Relaxed surfaces of Ge2Ti3Os5 (R-3m)

Miller indices refer to the conventional cell with roughly a = 4.3 Å, c = 53.0 Å. A slab's termination, or an adsorbate's site, needn't be the most stable one. Unless it was free, the lattice is the bulk crystal's, which may come from another functional.

A (0001) slab (4 Ge, 10 Os and 6 Ti atoms), relaxed in r2SCAN with the first 10 atoms held:
20
Lattice="4.308 0 0 -2.154 3.7308 0 0 0 31.4465" pbc="T T F"
Os 0 2.487 11.758
Ge 0 0 12.655
Os 2.154 1.244 13.541
Ti 0 2.487 14.42
Os 0 0 15.303
Ge 2.154 1.244 16.177
Os 0 2.487 17.051
Ti 0 0 17.933
Os 2.154 1.244 18.812
Ge 0 2.487 19.699
Ge 0 0 7.513
Os 2.154 1.244 8.347
Ti 0 2.487 8.941
Os 0 0 10.067
Ti 2.154 1.244 10.881
Os 0 0 20.593
Ti 2.154 1.244 21.476
Os 0 2.487 22.32
Ti 0 0 23.195
Os 2.154 1.244 23.89

A (11-20) slab (20 Ge, 50 Os and 30 Ti atoms), relaxed in r2SCAN:
100
Lattice="7.4617 0 0 2.4872 17.6533 0 0 0 23.316" pbc="T T F"
Ge 0 0 7.179
Ge 4.961 3.615 7.196
Ge 4.974 8.827 7.173
Ge 4.988 14.038 7.196
Ti 2.463 1.713 7.338
Ti 7.459 5.198 7.336
Ti 2.464 7.132 7.33
Ti 7.485 10.522 7.33
Ti 2.49 12.456 7.336
Ti 7.486 15.94 7.338
Os 2.521 4.498 7.447
Os 4.988 6.215 7.404
Os 7.393 7.837 7.443
Os 2.556 9.816 7.443
Os 4.961 11.438 7.404
Os 7.428 13.156 7.447
Os 5.065 0.972 7.484
Os 7.35 2.546 7.484
Os 2.599 15.108 7.484
Os 4.884 16.681 7.484
Ge 3.731 0 9.462
Os 1.261 0.889 9.498
Ti 6.214 1.758 9.546
Os 3.708 2.626 9.5
Ge 1.242 3.536 9.47
Os 6.219 4.428 9.513
Ti 3.735 5.247 9.473
Os 1.238 6.176 9.484
Ti 6.198 7.1 9.49
Os 3.716 7.919 9.514
Ge 1.244 8.827 9.473
Os 6.233 9.734 9.514
Ti 3.751 10.554 9.49
Os 8.711 11.477 9.484
Ti 6.214 12.407 9.473
Os 3.73 13.225 9.513
Ge 8.707 14.117 9.47
Os 6.24 15.027 9.5
Ti 3.735 15.895 9.546
Os 8.688 16.764 9.498
Ge 0 0 11.658
Os 4.956 0.859 11.658
Ti 2.482 1.764 11.658
Os 7.474 2.658 11.658
Ge 4.948 3.525 11.658
Os 2.474 4.433 11.658
Ti 7.446 5.279 11.658
Os 4.967 6.168 11.658
Ti 2.493 7.073 11.658
Os 7.467 7.929 11.658
Ge 4.974 8.827 11.658
Os 2.482 9.725 11.658
Ti 7.456 10.58 11.658
Os 4.982 11.485 11.658
Ti 2.503 12.375 11.658
Os 7.475 13.22 11.658
Ge 5.001 14.129 11.658
Os 2.475 14.995 11.658
Ti 7.467 15.889 11.658
Os 4.993 16.794 11.658
Os 1.261 0.889 13.818
Ti 6.214 1.758 13.77
Os 3.708 2.626 13.816
Ge 1.242 3.536 13.846
Os 6.219 4.428 13.803
Ti 3.735 5.247 13.843
Os 1.238 6.176 13.832
Ti 6.198 7.1 13.826
Os 3.716 7.919 13.802
Ge 1.244 8.827 13.843
Os 6.233 9.734 13.802
Ti 3.751 10.554 13.826
Os 8.711 11.477 13.832
Ti 6.214 12.407 13.843
Os 3.73 13.225 13.803
Ge 8.707 14.117 13.846
Os 6.24 15.027 13.816
Ti 3.735 15.895 13.77
Os 8.688 16.764 13.818
Ge 3.731 0 13.854
Os 5.065 0.972 15.832
Os 7.35 2.546 15.832
Os 2.599 15.108 15.832
Os 4.884 16.681 15.832
Os 2.521 4.498 15.869
Os 4.988 6.215 15.912
Os 7.393 7.837 15.873
Os 2.556 9.816 15.873
Os 4.961 11.438 15.912
Os 7.428 13.156 15.869
Ti 2.463 1.713 15.978
Ti 7.459 5.198 15.98
Ti 2.464 7.132 15.986
Ti 7.485 10.522 15.986
Ti 2.49 12.456 15.98
Ti 7.486 15.94 15.978
Ge 0 0 16.137
Ge 4.961 3.615 16.12
Ge 4.974 8.827 16.143
Ge 4.988 14.038 16.12

A (0 1 -1 20) slab (20 Ge, 50 Os and 30 Ti atoms), relaxed in r2SCAN:
100
Lattice="4.308 0 0 0 30.5003 0 0 0 23.4065" pbc="T T F"
Ge 0 9.184 7.192
Ge 0 18.405 7.223
Ti 0 2.973 7.327
Ti 0 12.196 7.265
Ti 0 15.415 7.349
Ge 0 24.416 7.283
Ge 0 30.471 7.31
Ti 0 6.161 7.369
Os 2.154 10.625 7.422
Os 2.154 13.779 7.419
Ti 0 21.409 7.413
Ti 0 27.412 7.432
Os 2.154 1.416 7.515
Os 2.154 4.543 7.462
Os 2.154 7.746 7.473
Os 2.154 17.004 7.5
Os 2.154 19.793 7.55
Os 2.154 23.029 7.582
Os 2.154 25.81 7.577
Os 2.154 29.034 7.576
Ti 2.154 12.263 9.43
Os 0 13.769 9.443
Ti 2.154 3.069 9.511
Os 0 4.572 9.482
Ge 2.154 6.135 9.488
Os 0 7.659 9.521
Ti 2.154 9.189 9.491
Os 0 10.738 9.494
Ge 2.154 15.318 9.468
Os 0 16.824 9.534
Os 0 1.544 9.582
Ti 2.154 18.364 9.585
Os 0 19.905 9.583
Ge 2.154 21.397 9.568
Os 0 22.884 9.604
Os 0 25.955 9.597
Ge 2.154 27.455 9.58
Os 0 28.975 9.615
Ti 2.154 30.497 9.59
Ti 2.154 24.414 9.651
Ti 0 6.126 11.623
Os 2.154 7.667 11.649
Os 2.154 10.714 11.621
Ge 0 12.252 11.624
Os 2.154 13.772 11.606
Os 2.154 1.547 11.734
Ge 0 3.081 11.703
Os 2.154 4.614 11.673
Ti 0 9.216 11.687
Ti 0 15.284 11.655
Os 2.154 16.788 11.673
Ge 0 18.331 11.703
Os 2.154 19.874 11.734
Ti 0 27.446 11.719
Ti 0 0.035 11.783
Ti 0 21.377 11.752
Os 2.154 22.889 11.8
Ge 0 24.409 11.783
Os 2.154 25.948 11.785
Os 2.154 28.994 11.757
Os 0 4.617 13.824
Ti 2.154 6.165 13.816
Os 0 7.686 13.791
Ge 2.154 9.206 13.827
Os 0 10.706 13.809
Ti 2.154 12.247 13.755
Os 0 13.777 13.803
Ge 2.154 15.264 13.839
Os 0 16.756 13.823
Ti 2.154 18.298 13.821
Ge 2.154 0.026 13.919
Os 0 1.589 13.925
Ti 2.154 3.092 13.895
Os 0 19.837 13.872
Ge 2.154 21.343 13.938
Os 0 25.923 13.912
Ti 2.154 27.472 13.915
Os 0 29.002 13.885
Os 0 22.893 13.964
Ti 2.154 24.398 13.977
Os 2.154 7.628 15.83
Os 2.154 10.851 15.829
Os 2.154 13.633 15.825
Os 2.154 1.618 15.945
Os 2.154 4.745 15.891
Os 2.154 16.868 15.857
Os 2.154 19.657 15.907
Os 2.154 28.915 15.933
Ti 0 0 16.037
Ti 0 9.25 15.974
Ti 0 15.252 15.993
Os 2.154 22.882 15.987
Os 2.154 26.036 15.984
Ti 0 3.188 16.079
Ge 0 6.19 16.096
Ge 0 12.246 16.123
Ti 0 21.246 16.058
Ti 0 24.465 16.141
Ge 0 18.257 16.183
Ge 0 27.477 16.215

A (11-23) slab (20 Ge, 50 Os and 30 Ti atoms), relaxed in r2SCAN with the first 38 atoms held:
100
Lattice="7.4617 0 0 -1.2436 17.7842 0 0 0 25.2809" pbc="T T F"
Os 1.244 0.085 10.663
Ti 6.218 0.961 10.77
Os 3.731 1.833 10.876
Ge 1.244 2.713 10.984
Os 6.218 3.604 11.092
Ti 3.731 4.432 11.194
Os 1.244 5.339 11.304
Ti 6.218 6.25 11.415
Os 3.731 7.079 11.516
Ge 1.244 7.979 11.626
Os 6.218 8.879 11.736
Ti 3.731 9.708 11.837
Os 1.244 10.619 11.948
Ti 6.218 11.526 12.059
Os 3.731 12.354 12.16
Ge 1.244 13.245 12.269
Os 6.218 14.125 12.376
Ti 3.731 14.997 12.483
Os 1.244 15.873 12.59
Ge 6.218 16.741 12.695
Os 3.731 17.608 12.801
Ti 2.487 0.7 12.908
Os 0 1.573 13.015
Ge 4.974 2.452 13.122
Os 2.487 3.343 13.231
Ti 0 4.171 13.332
Os 4.974 5.078 13.442
Ti 2.487 5.989 13.553
Os 0 6.818 13.655
Ge 4.974 7.718 13.764
Os 2.487 8.618 13.874
Ti 0 9.447 13.975
Os 4.974 10.358 14.087
Ti 2.487 11.265 14.197
Os 0 12.093 14.298
Ge 4.974 12.984 14.407
Os 2.487 13.864 14.514
Ti 0 14.737 14.621
Ge 1.193 8.662 7.481
Ti 3.776 10.239 7.628
Os 6.276 9.517 7.661
Os 1.31 11.211 7.783
Ti 6.247 12.096 7.762
Ge 1.277 13.783 7.839
Os 3.716 12.775 7.975
Os 6.319 14.743 8.237
Ti 3.755 15.561 8.193
Ge 6.226 17.291 8.249
Os 1.172 16.313 8.434
Ti 2.469 1.194 8.621
Os 5.056 0.415 8.651
Ge 4.957 3.036 8.705
Os -0.079 2.001 8.852
Ti -0.002 4.655 9.031
Os 2.513 3.912 9.077
Ti 2.482 6.502 9.222
Os 4.974 5.554 9.254
Os 0.026 7.329 9.377
Ge 4.972 8.141 9.354
Os 2.535 9.141 9.618
Ti 0.008 9.991 9.702
Os 4.978 10.897 9.823
Ti 2.484 11.82 9.932
Os -0.003 12.622 10.04
Ge 4.985 13.503 10.095
Os 2.51 14.405 10.237
Ti 0.002 15.255 10.371
Os 4.95 16.124 10.441
Ge 2.486 17.016 10.53
Os 4.951 15.59 14.732
Ge 2.48 16.467 14.863
Ti 6.202 0.434 15.017
Os 0.011 17.362 14.953
Os 3.695 1.301 15.161
Ge 1.227 2.192 15.291
Os 6.201 3.07 15.343
Ti 3.716 3.896 15.462
Os 1.204 4.814 15.576
Ti 6.163 5.731 15.635
Os 3.658 6.537 15.816
Os 6.272 8.357 15.984
Ge 1.294 7.591 16.064
Ti 3.78 9.172 16.123
Os 1.279 10.165 16.15
Os 3.718 11.781 16.315
Ti 6.242 11.043 16.367
Os 6.312 13.692 16.543
Ge 1.28 12.674 16.71
Os 1.158 15.288 16.742
Ti 3.745 14.48 16.774
Os 3.794 17.169 16.96
Ge 6.199 16.198 17.125
Ti 2.454 0.136 17.201
Os 7.341 0.987 17.154
Os 2.515 2.952 17.419
Ge 4.915 1.907 17.572
Ti -0.044 3.568 17.586
Os 4.957 4.506 17.598
Ti 2.346 5.468 17.733
Os -0.301 6.182 17.698

A (10-11) slab (24 Ge, 60 Os and 36 Ti atoms), relaxed in r2SCAN:
120
Lattice="8.616 0 0 -2.154 17.6971 0 0 0 25.8648" pbc="T T F"
Ge 2.15 8.576 7.49
Ge 2.155 3.546 7.788
Ge 6.461 3.654 7.816
Os 2.155 6.052 7.793
Os 6.458 6.385 7.878
Ti -0.001 16.062 8.141
Ti 4.309 16.07 8.143
Os 2.152 1.042 8.177
Os 6.463 1.075 8.155
Ti 0.009 10.504 8.401
Ti 4.3 10.505 8.397
Os 0.01 13.136 8.385
Os 4.299 13.142 8.379
Os -0.034 7.798 8.684
Os 4.341 7.798 8.673
Ti 0.008 5.185 8.861
Ti 4.3 5.188 8.87
Ge 2.157 17.673 8.961
Ge 6.459 17.668 8.959
Os -0.018 2.633 9.062
Os 4.325 2.634 9.064
Os 2.157 15.155 9.309
Os 6.458 15.152 9.309
Ti 2.155 12.475 9.418
Ti 6.462 12.456 9.39
Os 2.153 9.819 9.716
Os 6.464 9.815 9.65
Ti 2.154 7.152 9.979
Ti 6.462 7.183 10.109
Os 2.154 4.495 10.253
Os 6.462 4.531 10.267
Ti 2.154 1.878 10.425
Ti 6.462 1.89 10.427
Os 0 16.917 10.481
Os 4.307 16.931 10.477
Ge -0.002 14.235 10.635
Ge 4.31 14.236 10.63
Os 0.005 11.581 10.807
Os 4.303 11.582 10.798
Ge 4.303 8.952 11.038
Ge 0.005 8.957 11.064
Os 0.005 6.296 11.332
Os 4.303 6.303 11.34
Ge 0 3.682 11.507
Ge 4.308 3.686 11.51
Os -0.001 1.04 11.663
Os 4.309 1.042 11.664
Ti 2.153 16.126 11.729
Ti 6.463 16.123 11.727
Os 2.153 13.462 11.913
Os 6.463 13.454 11.897
Ti 2.148 10.814 12.122
Ti 6.468 10.787 12.054
Os 2.158 8.169 12.401
Os 6.457 8.174 12.457
Ti 2.161 5.533 12.647
Ti 6.454 5.534 12.677
Os 2.155 2.905 12.835
Os 6.461 2.909 12.834
Ge 2.154 0.262 12.932
Ge 6.462 0.262 12.932
Os -0.001 15.316 13.03
Os 4.309 15.313 13.031
Ti -0.007 12.688 13.217
Ti 4.316 12.688 13.187
Os 4.313 10.047 13.407
Os -0.004 10.053 13.464
Ti 0.006 7.408 13.743
Ti 4.302 7.434 13.811
Os 0.001 4.759 13.952
Os 4.307 4.768 13.968
Ti 0.001 2.096 14.136
Ti 4.307 2.099 14.138
Os 2.155 17.181 14.202
Os 6.461 17.18 14.201
Ge 2.154 14.539 14.358
Ge 6.462 14.536 14.354
Os 2.149 11.926 14.533
Os 6.467 11.918 14.525
Ge 2.149 9.264 14.801
Ge 6.467 9.269 14.826
Os 2.149 6.641 15.057
Os 6.467 6.639 15.067
Ge 2.156 3.987 15.23
Ge 6.46 3.985 15.234
Os 2.154 1.304 15.384
Os 6.463 1.29 15.387
Ti 0 16.343 15.439
Ti 4.308 16.331 15.438
Os 0 13.726 15.611
Os 4.308 13.69 15.598
Ti 4.308 11.038 15.756
Ti 0 11.069 15.886
Os 0.001 8.402 16.148
Os 4.306 8.407 16.214
Ti -0.001 5.747 16.447
Ti 4.308 5.765 16.475
Os -0.003 3.066 16.556
Os 4.312 3.07 16.556
Os 2.172 15.588 16.803
Os 6.445 15.587 16.801
Ge -0.003 0.549 16.904
Ge 4.311 0.553 16.906
Ti 2.146 13.036 17.004
Ti 6.47 13.034 16.995
Os 2.188 10.423 17.181
Os 6.429 10.423 17.192
Os 2.144 5.085 17.48
Os 6.471 5.079 17.486
Ti 2.145 7.717 17.464
Ti 6.47 7.716 17.467
Ti 2.155 2.159 17.723
Ti 6.461 2.152 17.722
Os 4.307 17.147 17.71
Os 0.002 17.18 17.688
Os 4.312 11.836 17.987
Ge 4.309 14.567 18.049
Os -0.001 12.17 18.072
Ge -0.001 14.676 18.076
Ge 0.004 9.645 18.375

A (11-26) slab (20 Ge, 50 Os and 30 Ti atoms), relaxed in r2SCAN:
100
Lattice="7.4617 0 0 2.4872 18.1714 0 0 0 25.1603" pbc="T T F"
Os 2.644 2.422 7.584
Ti 7.571 3.048 7.651
Ge 8.648 12.316 7.73
Os 5.044 4.03 7.941
Ti 2.51 4.866 8.021
Os 6.322 13.234 8.001
Ti 3.796 13.996 8.07
Ge 5.014 6.59 8.221
Ge 6.242 15.753 8.165
Os 7.43 5.494 8.272
Os 8.642 14.799 8.348
Os 2.556 7.455 8.688
Ti 7.496 8.191 8.725
Os 3.816 16.478 8.759
Ti 8.654 17.36 8.799
Os 4.964 9.014 9.045
Ti 2.5 9.998 9.143
Os 6.138 18.135 9.114
Ge 1.192 0.858 9.189
Os 7.478 10.788 9.349
Os 6.236 1.774 9.446
Ge 4.967 11.57 9.364
Ti 3.743 2.528 9.685
Os 2.564 12.56 9.834
Os 1.254 3.43 9.9
Ti 6.211 4.325 10.123
Ti 7.456 13.418 10.126
Os 3.731 5.127 10.322
Os 4.969 14.267 10.307
Ge 1.26 6.025 10.459
Ge 2.486 15.135 10.5
Os 6.249 6.884 10.687
Os 7.466 15.996 10.715
Ti 3.748 7.7 10.851
Ti 4.982 16.809 10.944
Os 1.237 8.611 11.027
Os 2.436 17.691 11.119
Ti 6.206 9.502 11.246
Ge 4.944 0.38 11.326
Os 3.706 10.313 11.462
Os 2.448 1.239 11.599
Ge 8.687 11.167 11.68
Ti 7.446 2.035 11.778
Os 6.184 12.01 11.91
Os 4.964 2.908 12.012
Ti 3.758 12.872 12.14
Ti 2.496 3.806 12.212
Os 7.478 4.625 12.392
Os 8.728 13.743 12.368
Ge 4.974 5.511 12.58
Ge 6.218 14.597 12.58
Os 2.471 6.397 12.768
Os 3.709 15.45 12.792
Ti 7.453 7.216 12.949
Ti 8.679 16.321 13.021
Os 4.985 8.114 13.148
Os 6.252 17.183 13.25
Ti 2.503 8.987 13.383
Ge 3.749 18.027 13.481
Os 7.501 9.783 13.561
Os 6.243 0.71 13.698
Ge 5.005 10.642 13.834
Ti 3.743 1.52 13.914
Os 2.538 11.502 14.042
Os 1.25 2.411 14.134
Ti 7.454 12.385 14.216
Ti 6.201 3.322 14.309
Os 4.97 13.198 14.445
Os 3.7 4.138 14.473
Ge 1.228 4.997 14.702
Ge 2.489 14.058 14.661
Os 6.218 5.895 14.838
Os 7.467 14.926 14.853
Ti 3.737 6.697 15.037
Ti 4.98 15.776 15.035
Os 1.233 7.592 15.26
Os 2.411 16.633 15.326
Ti 6.206 8.494 15.475
Os 3.712 9.249 15.714
Os 2.471 0.235 15.811
Ge 7.469 17.624 15.796
Ti 7.449 1.024 16.017
Ge 8.757 10.164 15.971
Os 6.298 11.058 16.047
Os 4.985 2.008 16.116
Ti 2.453 2.831 16.435
Ti 3.782 11.834 16.361
Os 8.62 12.715 16.402
Os 7.393 3.567 16.472
Os 3.794 14.394 16.812
Ge 4.934 4.432 16.94
Os 2.519 5.528 16.889
Ge 6.194 13.441 16.995
Ti 7.439 6.156 17.14
Ti 8.64 15.197 17.09
Os 4.905 6.992 17.219
Os 6.114 15.96 17.159
Ge 3.788 16.877 17.431
Ti 2.378 7.975 17.509
Os 7.305 8.6 17.576

A (0 1 -1 11) slab (16 Ge, 40 Os and 24 Ti atoms), relaxed in r2SCAN with the first 30 atoms held:
80
Lattice="4.308 0 0 2.154 22.3333 0 0 0 26.3817" pbc="T T F"
Ti 2.154 21.546 11.029
Os 2.154 13.638 11.194
Ti 2.154 5.71 11.344
Os 4.308 20.124 11.501
Ge 4.308 12.167 11.628
Os 4.308 4.253 11.788
Ge 2.154 18.646 11.928
Os 2.154 10.705 12.068
Ge 2.154 2.791 12.228
Os 4.308 17.167 12.356
Ti 4.308 9.248 12.512
Os 4.308 1.32 12.662
Ti 2.154 15.745 12.827
Os 2.154 7.789 12.955
Ti 4.308 22.232 13.134
Os 4.308 14.258 13.248
Ge 4.308 6.337 13.403
Os 2.154 20.748 13.557
Ti 2.154 12.775 13.672
Os 2.154 4.884 13.85
Ti 4.308 19.261 13.978
Os 4.308 11.353 14.143
Ti 4.308 3.425 14.293
Os 2.154 17.839 14.45
Ge 2.154 9.882 14.577
Os 2.154 1.968 14.737
Ge 4.308 16.361 14.877
Os 4.308 8.42 15.017
Ge 4.308 0.506 15.177
Os 2.154 14.882 15.305
Os 4.344 18.709 7.587
Ge 4.312 10.815 7.652
Os 4.185 2.905 7.876
Ti 2.151 17.262 7.855
Ti 2.152 1.499 8.14
Os 2.159 9.486 8.131
Ti 4.32 7.962 8.418
Os 4.309 15.775 8.406
Ge 2.154 14.372 8.579
Os 6.443 22.328 8.662
Ge 4.301 20.915 8.943
Os 2.179 6.5 8.996
Os 4.308 13.041 9.11
Ge 4.329 5.11 9.199
Ti 2.157 11.593 9.428
Os 2.152 19.455 9.407
Os 2.156 3.631 9.707
Ti 4.306 18.02 9.843
Ti 4.311 2.185 10.137
Os 4.31 10.056 10.074
Os 2.155 16.541 10.313
Ge 2.155 8.627 10.473
Os 2.146 0.711 10.613
Ti 4.309 15.074 10.762
Os 4.311 7.18 10.91
Ti 2.156 6.981 15.426
Os 4.309 21.378 15.571
Ti 4.309 13.44 15.742
Os 4.308 5.523 15.873
Ti 2.154 19.947 16.036
Os 2.154 11.947 16.189
Ge 2.155 4.078 16.304
Os 4.309 18.447 16.49
Ti 4.307 10.452 16.717
Os 4.309 2.62 16.815
Ti 2.153 16.948 16.999
Os 2.153 9.034 17.122
Ti 2.156 1.163 17.296
Os 4.307 15.547 17.392
Os 2.156 21.937 17.585
Ge 4.306 7.736 17.682
Os 2.152 6.318 17.76
Ge 2.152 14.226 17.97
Os 4.309 12.728 18.066
Ti 4.307 4.796 18.29
Ge 4.309 20.685 18.266
Os 2.155 19.196 18.36
Os 2.145 3.37 18.64
Ti 2.158 11.339 18.585
Ti 4.31 17.832 18.892

A (0 1 -1 11) slab (16 Ge, 40 Os and 24 Ti atoms), relaxed in r2SCAN with the first 30 atoms held:
80
Lattice="4.308 0 0 2.154 22.3333 0 0 0 26.3817" pbc="T T F"
Ti 2.154 21.546 11.029
Os 2.154 13.638 11.194
Ti 2.154 5.71 11.344
Os 4.308 20.124 11.501
Ge 4.308 12.167 11.628
Os 4.308 4.253 11.788
Ge 2.154 18.646 11.928
Os 2.154 10.705 12.068
Ge 2.154 2.791 12.228
Os 4.308 17.167 12.356
Ti 4.308 9.248 12.512
Os 4.308 1.32 12.662
Ti 2.154 15.745 12.827
Os 2.154 7.789 12.955
Ti 4.308 22.232 13.134
Os 4.308 14.258 13.248
Ge 4.308 6.337 13.403
Os 2.154 20.748 13.557
Ti 2.154 12.775 13.672
Os 2.154 4.884 13.85
Ti 4.308 19.261 13.978
Os 4.308 11.353 14.143
Ti 4.308 3.425 14.293
Os 2.154 17.839 14.45
Ge 2.154 9.882 14.577
Os 2.154 1.968 14.737
Ge 4.308 16.361 14.877
Os 4.308 8.42 15.017
Ge 4.308 0.506 15.177
Os 2.154 14.882 15.305
Os 4.305 18.699 7.586
Ge 4.309 10.816 7.65
Os 4.311 2.892 7.882
Ti 2.154 17.269 7.853
Ti 2.155 1.498 8.141
Os 2.155 9.485 8.129
Ti 4.308 7.966 8.417
Os 4.308 15.784 8.406
Ge 2.154 14.371 8.577
Os 2.155 22.328 8.666
Ge 4.308 20.922 8.924
Os 2.153 6.498 8.995
Os 4.308 13.035 9.116
Ge 4.307 5.108 9.194
Ti 2.154 11.596 9.426
Os 2.154 19.46 9.409
Os 2.154 3.635 9.701
Ti 4.308 18.021 9.845
Ti 4.308 2.183 10.141
Os 4.308 10.053 10.073
Os 2.154 16.543 10.315
Ge 2.154 8.628 10.472
Os 2.154 0.713 10.613
Ti 4.308 15.073 10.758
Os 4.308 7.181 10.911
Ti 2.154 6.983 15.428
Os 4.308 21.377 15.571
Ti 4.308 13.437 15.739
Os 4.308 5.526 15.872
Ti 2.154 19.944 16.035
Os 2.154 11.947 16.191
Ge 2.154 4.079 16.301
Os 4.308 18.447 16.492
Ti 4.308 10.449 16.717
Os 4.308 2.625 16.815
Ti 2.154 16.951 17.001
Os 2.154 9.037 17.123
Ti 2.154 1.155 17.295
Os 4.308 15.542 17.394
Os 2.154 21.937 17.58
Ge 4.307 7.736 17.687
Os 2.153 6.311 17.762
Ge 2.154 14.227 17.965
Os 4.308 12.731 18.066
Ti 4.307 4.806 18.29
Ge 4.308 20.686 18.271
Os 2.154 19.197 18.361
Os 2.152 3.376 18.638
Ti 2.154 11.332 18.583
Ti 4.308 17.83 18.893

A (01-12) slab (12 Ge, 30 Os and 18 Ti atoms), relaxed in r2SCAN with the first 24 atoms held:
60
Lattice="4.308 0 0 0 17.8277 0 0 0 26.1554" pbc="T T F"
Ge 2.154 2.62 11.044
Ti 0 11.584 11.051
Os 2.154 5.239 11.413
Os 0 14.177 11.417
Ge 2.154 7.873 11.784
Ge 0 16.787 11.784
Os 0 1.569 12.152
Os 2.154 10.506 12.156
Ti 0 4.161 12.517
Ge 2.154 13.126 12.525
Os 0 6.801 12.889
Os 2.154 15.748 12.894
Ti 2.154 0.524 13.261
Ti 0 9.424 13.259
Os 2.154 3.161 13.632
Os 0 12.064 13.631
Ti 2.154 5.801 14.004
Ti 0 14.701 14.002
Os 2.154 8.424 14.374
Os 0 17.305 14.369
Ge 0 2.099 14.739
Ti 2.154 11.064 14.746
Os 0 4.719 15.108
Os 2.154 13.656 15.111
Ge 0 3.226 7.55
Os 0 5.919 7.929
Ge 0 8.521 8.162
Ge 2.154 17.38 8.254
Os 2.154 2.179 8.587
Ti 2.154 4.727 8.727
Os 0 11.12 8.656
Ge 0 13.737 8.863
Os 2.154 7.37 9.213
Os 0 16.277 9.307
Ti 0 1.022 9.426
Ti 2.154 9.935 9.481
Os 2.154 12.551 9.924
Os 0 3.715 10.024
Ti 2.154 15.162 10.154
Ti 0 6.319 10.301
Os 2.154 0.002 10.746
Os 0 8.95 10.725
Ge 0 7.338 15.428
Ge 2.154 16.254 15.431
Os 0 9.981 15.84
Os 2.154 1.023 15.858
Ge 0 12.55 16.146
Ti 2.154 3.592 16.272
Os 2.154 6.191 16.596
Os 0 15.208 16.575
Ti 0 17.76 16.908
Ti 2.154 8.855 17.01
Os 0 2.693 17.212
Os 2.154 11.452 17.337
Ti 0 5.18 17.647
Ti 2.154 14.16 17.635
Os 0 7.936 17.879
Os 2.154 16.751 17.864
Ti 0 10.448 18.38
Os 0 13.107 18.519
